Relaxed structures: La6CO5

One point defect at a time was put into La6CO5: O vacancy (site 1 of 3); La vacancy (site 1 of 2); H interstitial. The perfect cell has 36 atoms. Its lattice was held, and the atoms relaxed.

A neutral O vacancy (site 1 of 3) in La6CO5 (C2/m), 36-atom cell, relaxed in r2SCAN:
{"group": "C2/m", "cell": {"a": 12.224, "b": 11.063, "c": 10.437, "beta": 115.4}, "sites": [["C", "2b", 0, 0.5, 0], ["C", "4i", 0.1649, 0, 0.3317], ["La", "4i", 0.0005, 0.5, 0.7567], ["La", "4i", 0.1654, 0, 0.0836], ["La", "4i", 0.1679, 0, 0.583], ["La", "8j", 0.0007, 0.1667, 0.7485], ["La", "8j", 0.1672, 0.3329, 0.0841], ["La", "8j", 0.172, 0.3295, 0.5869], ["O", "4g", 0, 0.1677, 0], ["O", "4h", 0, 0.1587, 0.5], ["O", "4i", 0.1678, 0, 0.8343], ["O", "8j", 0.1641, 0.3335, 0.3319], ["O", "8j", 0.1685, 0.3412, 0.8361]]}

A neutral O vacancy (site 1 of 3) in La6CO5 (C2/m), 36-atom cell, relaxed in PBEsol:
{"group": "C2/m", "cell": {"a": 12.093, "b": 10.95, "c": 10.326, "beta": 115.4}, "sites": [["C", "2b", 0, 0.5, 0], ["C", "4i", 0.1659, 0, 0.3324], ["La", "4i", 0.0001, 0.5, 0.7566], ["La", "4i", 0.1655, 0, 0.0824], ["La", "4i", 0.1677, 0, 0.5838], ["La", "8j", 0.001, 0.1671, 0.7492], ["La", "8j", 0.168, 0.3321, 0.0843], ["La", "8j", 0.1713, 0.3292, 0.5867], ["O", "4g", 0, 0.1678, 0], ["O", "4h", 0, 0.1591, 0.5], ["O", "4i", 0.1676, 0, 0.8338], ["O", "8j", 0.1651, 0.3327, 0.3327], ["O", "8j", 0.1677, 0.3415, 0.8354]]}

A neutral La vacancy (site 1 of 2) in La6CO5 (C2/m), 36-atom cell, relaxed in r2SCAN:
35
Lattice="1.0499 -5.5317 6.0212 1.0499 5.5317 6.0212 -8.5187 0 6.0304" pbc="T T T"
La -2.106 0 1.523
O -4.215 0 3.027
La 0.012 -3.67 4.531
La -3.166 -1.818 4.494
La -6.391 0 4.534
La -3.166 1.818 4.494
La 0.012 3.67 4.531
O -2.107 -3.638 6.01
O -2.107 3.638 6.01
C -2.344 0 6.076
La -1.075 -1.789 7.434
La -1.075 1.789 7.434
La -4.289 0 7.536
La -7.473 -1.786 7.62
La -7.473 1.786 7.62
O -0.13 -3.568 8.876
O -0.13 3.568 8.876
O -3.177 -1.762 9.032
O -0.004 0 8.985
O -3.177 1.762 9.032
O -6.307 0 9.066
La -5.353 -1.823 10.571
La -2.143 0 10.553
La -5.353 1.823 10.571
C -4.294 0 12.047
C 2.09 0 12.048
O -4.288 -3.674 12.06
O -4.288 3.674 12.06
O -7.368 -2.021 12.179
O -7.368 2.021 12.179
La -6.412 0 13.504
La -3.226 -1.842 13.556
La -3.226 1.842 13.556
O -5.391 -1.782 15.067
O -5.391 1.782 15.067

A neutral La vacancy (site 1 of 2) in La6CO5 (C2/m), 36-atom cell, relaxed in PBEsol:
35
Lattice="1.0387 -5.4749 5.9564 1.0387 5.4749 5.9564 -8.4287 0 5.9656" pbc="T T T"
La -2.089 0 1.514
O -4.176 0 2.992
La -3.138 -1.809 4.44
La -3.138 1.809 4.44
La 0.007 -3.625 4.477
La -6.315 0 4.48
La 0.007 3.625 4.477
O -2.087 -3.606 5.948
O -2.087 3.606 5.948
C -2.321 0 6.011
La -1.063 -1.777 7.364
La -1.063 1.777 7.364
La -4.226 -3.644 7.457
La -7.389 -1.773 7.539
La -4.253 0 7.459
La -7.389 1.773 7.539
La -4.226 3.644 7.457
O -0.118 -3.544 8.783
O -0.118 3.544 8.783
O -3.149 -1.742 8.936
O -0.003 0 8.895
O -3.149 1.742 8.936
O -6.245 0 8.979
La -2.113 0 10.432
La -5.299 -1.812 10.453
La -5.299 1.812 10.453
O -4.242 -3.635 11.928
C -4.246 0 11.917
C 2.067 0 11.917
O -4.242 3.635 11.928
O -7.29 -1.999 12.04
O -7.29 1.999 12.04
La -6.353 0 13.362
O -5.328 -1.758 14.903
O -5.328 1.758 14.903

A neutral H interstitial in La6CO5 (C2/m), 36-atom cell, relaxed in r2SCAN:
37
Lattice="1.0499 -5.5317 6.0212 1.0499 5.5317 6.0212 -8.5187 0 6.0304" pbc="T T T"
O -1.093 1.751 3.004
O -0.905 -1.752 3.064
La -3.198 -1.836 4.518
La -6.392 -0.004 4.533
La 0 0.013 4.53
La -3.194 1.839 4.518
C 1.038 -5.529 6.027
O -2.139 -3.677 6.03
C -2.135 0.001 6.027
O 1.036 1.858 6.04
La -7.452 -1.841 7.528
La -1.078 -1.835 7.521
La -4.28 -0.009 7.519
La -7.467 1.831 7.541
La -1.079 1.845 7.528
La -4.275 3.695 7.546
La -1.081 5.507 7.528
H -2.154 3.667 8.293
O -3.201 -1.764 9.046
O -6.399 -0.01 9.048
O -0.035 0.001 9.029
O -3.275 -5.385 9.077
O -3.292 1.644 9.079
La -5.334 -1.83 10.547
La 1.059 -1.839 10.529
La -2.158 0.009 10.548
La -5.341 1.838 10.547
La 1.044 1.828 10.538
O -1.079 -1.857 11.888
O -4.277 -3.662 12.049
O -7.465 -1.858 12.04
O -4.264 3.677 12.02
C -4.284 -0.013 12.054
La -3.239 1.849 13.549
La -6.409 0.001 13.556
O -5.326 -1.762 15.043
O -5.35 1.766 15.075

A neutral H interstitial in La6CO5 (C2/m), 36-atom cell, relaxed in PBEsol:
37
Lattice="1.0387 -5.4749 5.9564 1.0387 5.4749 5.9564 -8.4287 0 5.9656" pbc="T T T"
O -0.917 -1.733 3.025
O -1.074 1.733 2.975
La -6.318 -0.001 4.479
La 0.007 0.011 4.477
C 1.03 -5.472 5.961
O -2.117 -3.637 5.963
C -2.113 0.001 5.962
O 1.027 1.843 5.972
La -1.064 -1.824 7.447
La -4.24 -0.007 7.443
La -4.238 -3.64 7.454
La -7.371 -1.826 7.454
La -7.384 1.821 7.463
La -1.064 1.831 7.451
La -4.227 3.65 7.465
La -1.078 5.454 7.451
H -2.132 3.629 8.203
O -3.17 -1.741 8.945
O -6.331 -0.006 8.948
O -0.032 0 8.932
O -3.233 -5.352 8.976
O -3.246 1.64 8.98
La -2.125 -3.648 10.42
La -5.282 -1.819 10.426
La 1.041 -1.825 10.413
La -2.127 0.005 10.431
La -5.287 1.823 10.429
La 1.031 1.817 10.42
La -2.128 3.652 10.422
O -1.067 -1.841 11.782
O -4.232 -3.626 11.919
O -7.388 -1.841 11.915
C -4.239 -0.01 11.92
O -4.222 3.637 11.891
La -6.349 0.001 13.413
O -5.273 -1.742 14.886
O -5.295 1.743 14.908
